Relaxed structures: F-43m YNiBi(110) on F-43m GaAs(110)

3 cells of YNiBi(110) on 4 of GaAs(110), with [1-1-2] along [1-10]; the film is strained by +1.5% and +1.5% in the plane and −0.9% along its normal. The learned potential PET-MAD placed the film on the substrate, for up to three pairs of terminations. DFT then relaxed up to 6 Å on each side of the interface, with the rest of the substrate held and the rest of the film rigid, and the same atoms of each slab alone.

The interface (48 As, 30 Bi, 48 Ga, 30 Ni and 30 Y atoms), relaxed in r2SCAN+rVV10:
186
Lattice="7.9899 0 0 0 11.2994 0 0 0 60.48" pbc="T T F"
As 3.987 1.229 7.805
As 7.982 1.229 7.805
As 3.987 6.878 7.805
As 7.982 6.878 7.805
Ga 1.99 2.421 8.474
Ga 5.985 2.421 8.474
Ga 1.99 8.071 8.474
Ga 5.985 8.071 8.474
Ga 3.994 0.015 9.959
Ga 7.989 0.015 9.959
Ga 3.994 5.665 9.959
Ga 7.989 5.665 9.959
As 1.995 4.246 10.059
As 5.99 4.246 10.059
As 1.995 9.896 10.059
As 5.99 9.896 10.059
As 3.994 1.387 12.024
As 7.989 1.387 12.024
As 3.994 7.037 12.024
As 7.989 7.037 12.024
Ga 1.997 2.811 12.056
Ga 5.992 2.811 12.056
Ga 1.997 8.46 12.056
Ga 5.992 8.46 12.056
Ga 0 0 14.038
Ga 3.995 0 14.038
As 1.998 4.237 14.038
As 5.992 4.237 14.038
Ga 0 5.65 14.038
Ga 3.995 5.65 14.038
As 1.998 9.887 14.038
As 5.992 9.887 14.038
As 0 1.412 16.035
As 3.995 1.412 16.035
Ga 1.998 2.825 16.035
Ga 5.992 2.825 16.035
As 0 7.062 16.035
As 3.995 7.062 16.035
Ga 1.998 8.475 16.035
Ga 5.992 8.475 16.035
Ga 0 0 18.033
Ga 3.995 0 18.033
As 1.998 4.237 18.033
As 5.992 4.237 18.033
Ga 0 5.65 18.033
Ga 3.995 5.65 18.033
As 1.998 9.887 18.033
As 5.992 9.887 18.033
As 0 1.412 20.03
As 3.995 1.412 20.03
Ga 1.998 2.825 20.03
Ga 5.992 2.825 20.03
As 0 7.062 20.03
As 3.995 7.062 20.03
Ga 1.998 8.475 20.03
Ga 5.992 8.475 20.03
Ga 0 0 22.028
Ga 3.995 0 22.028
As 1.998 4.237 22.028
As 5.992 4.237 22.028
Ga 0 5.65 22.028
Ga 3.995 5.65 22.028
As 1.998 9.887 22.028
As 5.992 9.887 22.028
As 0 1.412 24.025
As 3.995 1.412 24.025
Ga 1.998 2.825 24.025
Ga 5.992 2.825 24.025
As 0 7.062 24.025
As 3.995 7.062 24.025
Ga 1.998 8.475 24.025
Ga 5.992 8.475 24.025
Ga 4.026 0.017 26.03
Ga 7.982 0.016 26.042
As 6.008 4.292 26.009
Ga 0.056 5.64 26.009
Ga 3.935 5.6 25.995
As 2.005 9.931 26.031
As 6.005 9.876 26.006
As 1.98 4.144 26.057
As 3.901 7.012 27.95
Ga 5.944 8.296 27.859
As 4.114 1.516 28
As 0.054 7.047 27.992
Ga 1.99 8.551 28.048
As 7.918 1.391 28.112
Ga 1.997 2.737 28.105
Ga 6.068 2.993 28.062
Ga 4.286 11.239 29.799
As 5.868 9.366 29.966
As 2.025 10.167 29.986
Ga 7.666 11.044 29.953
As 2.052 4.19 30.084
Ga 0.113 5.731 30.064
As 6.06 4.246 30.196
Ga 3.871 6.052 30.208
Y 0.554 2.29 32.031
Ni 0.707 10.667 32.046
Y 3.617 9.331 32.099
Bi 5.822 0.537 32.272
Y 5.993 6.019 32.344
Bi 0.761 7.63 32.265
Ni 5.907 3.192 32.351
Ni 3.353 6.695 32.444
Bi 3.39 4.03 32.626
Bi 1.942 0.184 34.332
Y 7.287 9.622 34.382
Ni 1.87 2.985 34.487
Bi 7.241 3.965 34.537
Ni 4.639 10.549 34.481
Ni 7.296 6.843 34.579
Bi 4.621 7.733 34.62
Y 4.566 2.035 34.669
Y 1.868 5.853 34.652
Y 3.249 9.645 36.744
Ni 0.606 10.555 36.715
Bi 5.956 0.156 36.77
Y 0.598 2.043 36.751
Ni 5.949 3.01 36.812
Bi 3.258 3.965 36.805
Y 5.944 5.835 36.802
Ni 3.276 6.806 36.833
Bi 0.593 7.778 36.797
Bi 1.942 0.198 39.024
Y 4.592 2.073 39.026
Ni 1.938 3.022 39.026
Bi 7.269 3.965 39.024
Y 1.929 5.84 39.026
Ni 7.265 6.789 39.026
Bi 4.605 7.731 39.024
Y 7.255 9.606 39.026
Ni 4.601 10.555 39.026
Bi 5.937 0.198 41.275
Y 0.597 2.073 41.277
Ni 5.933 3.022 41.278
Bi 3.274 3.965 41.275
Y 5.924 5.84 41.277
Ni 3.27 6.789 41.278
Bi 0.61 7.731 41.275
Y 3.26 9.606 41.277
Ni 0.606 10.555 41.278
Bi 1.942 0.198 43.526
Y 4.592 2.073 43.529
Ni 1.938 3.022 43.529
Bi 7.269 3.965 43.526
Y 1.929 5.84 43.529
Ni 7.265 6.789 43.529
Bi 4.605 7.731 43.526
Y 7.255 9.606 43.529
Ni 4.601 10.555 43.529
Bi 5.937 0.198 45.778
Y 0.597 2.073 45.78
Ni 5.933 3.022 45.78
Bi 3.274 3.965 45.778
Y 5.924 5.84 45.78
Ni 3.27 6.789 45.78
Bi 0.61 7.731 45.778
Y 3.26 9.606 45.78
Ni 0.606 10.555 45.78
Bi 1.942 0.198 48.029
Y 4.592 2.073 48.031
Ni 1.938 3.022 48.032
Bi 7.269 3.965 48.029
Y 1.929 5.84 48.031
Ni 7.265 6.789 48.032
Bi 4.605 7.731 48.029
Y 7.255 9.606 48.031
Ni 4.601 10.555 48.032
Bi 5.946 0.205 50.289
Y 0.592 2.074 50.309
Ni 5.933 3.026 50.321
Bi 3.282 3.972 50.289
Y 5.919 5.84 50.309
Ni 3.27 6.793 50.321
Bi 0.619 7.738 50.289
Y 3.256 9.607 50.309
Ni 0.606 10.559 50.321
Ni 1.872 2.983 52.346
Ni 7.199 6.749 52.346
Ni 4.536 10.516 52.346
Y 4.571 2.063 52.497
Y 1.907 5.829 52.497
Y 7.234 9.596 52.497
Bi 1.966 0.219 52.664
Bi 7.293 3.986 52.664
Bi 4.629 7.752 52.664

The strained slab of F-43m YNiBi(110) alone (30 Bi, 30 Ni and 30 Y atoms), relaxed in r2SCAN+rVV10:
90
Lattice="7.9899 0 0 0 11.2994 0 0 0 33.6" pbc="T T F"
Bi 5.931 0.177 6.542
Bi 3.268 3.943 6.542
Bi 0.605 7.71 6.542
Y 0.575 2.038 6.762
Y 5.902 5.804 6.762
Y 3.238 9.571 6.762
Ni 5.912 2.987 6.9
Ni 3.248 6.754 6.9
Ni 0.585 10.52 6.9
Bi 1.968 0.198 8.941
Y 4.604 2.061 8.902
Ni 1.902 2.973 8.918
Bi 7.294 3.964 8.941
Y 1.94 5.828 8.902
Ni 7.229 6.739 8.918
Bi 4.631 7.731 8.941
Y 7.267 9.594 8.903
Ni 4.566 10.506 8.918
Bi 5.935 0.178 11.168
Y 0.598 2.052 11.181
Ni 5.95 3.01 11.188
Bi 3.271 3.945 11.168
Y 5.925 5.819 11.181
Ni 3.286 6.777 11.188
Bi 0.608 7.711 11.168
Y 3.261 9.585 11.181
Ni 0.623 10.543 11.188
Bi 1.953 0.185 13.419
Y 4.602 2.06 13.422
Ni 1.949 3.009 13.422
Bi 7.279 3.951 13.419
Y 1.939 5.826 13.422
Ni 7.275 6.775 13.422
Bi 4.616 7.718 13.419
Y 7.266 9.593 13.422
Ni 4.612 10.542 13.422
Bi 5.947 0.185 15.671
Y 0.607 2.06 15.673
Ni 5.944 3.009 15.673
Bi 3.284 3.951 15.671
Y 5.934 5.826 15.673
Ni 3.28 6.775 15.673
Bi 0.621 7.718 15.671
Y 3.271 9.593 15.673
Ni 0.617 10.542 15.673
Bi 1.953 0.185 17.922
Y 4.602 2.06 17.924
Ni 1.949 3.009 17.925
Bi 7.279 3.951 17.922
Y 1.939 5.826 17.924
Ni 7.275 6.775 17.925
Bi 4.616 7.718 17.922
Y 7.266 9.593 17.924
Ni 4.612 10.542 17.925
Bi 5.947 0.185 20.174
Y 0.607 2.06 20.176
Ni 5.944 3.009 20.176
Bi 3.284 3.951 20.174
Y 5.934 5.826 20.176
Ni 3.28 6.775 20.176
Bi 0.621 7.718 20.174
Y 3.271 9.593 20.176
Ni 0.617 10.542 20.176
Bi 1.953 0.185 22.425
Y 4.602 2.06 22.427
Ni 1.949 3.009 22.428
Bi 7.279 3.951 22.425
Y 1.939 5.826 22.427
Ni 7.275 6.775 22.428
Bi 4.616 7.718 22.425
Y 7.266 9.593 22.427
Ni 4.612 10.542 22.428
Bi 5.956 0.191 24.685
Y 0.603 2.06 24.705
Ni 5.944 3.013 24.717
Bi 3.293 3.958 24.685
Y 5.929 5.826 24.705
Ni 3.28 6.779 24.717
Bi 0.63 7.724 24.685
Y 3.266 9.593 24.705
Ni 0.617 10.546 24.717
Ni 1.883 2.969 26.742
Ni 7.21 6.736 26.742
Ni 4.546 10.502 26.742
Y 4.581 2.049 26.892
Y 1.918 5.816 26.892
Y 7.245 9.582 26.892
Bi 1.977 0.206 27.059
Bi 7.303 3.972 27.059
Bi 4.64 7.739 27.059
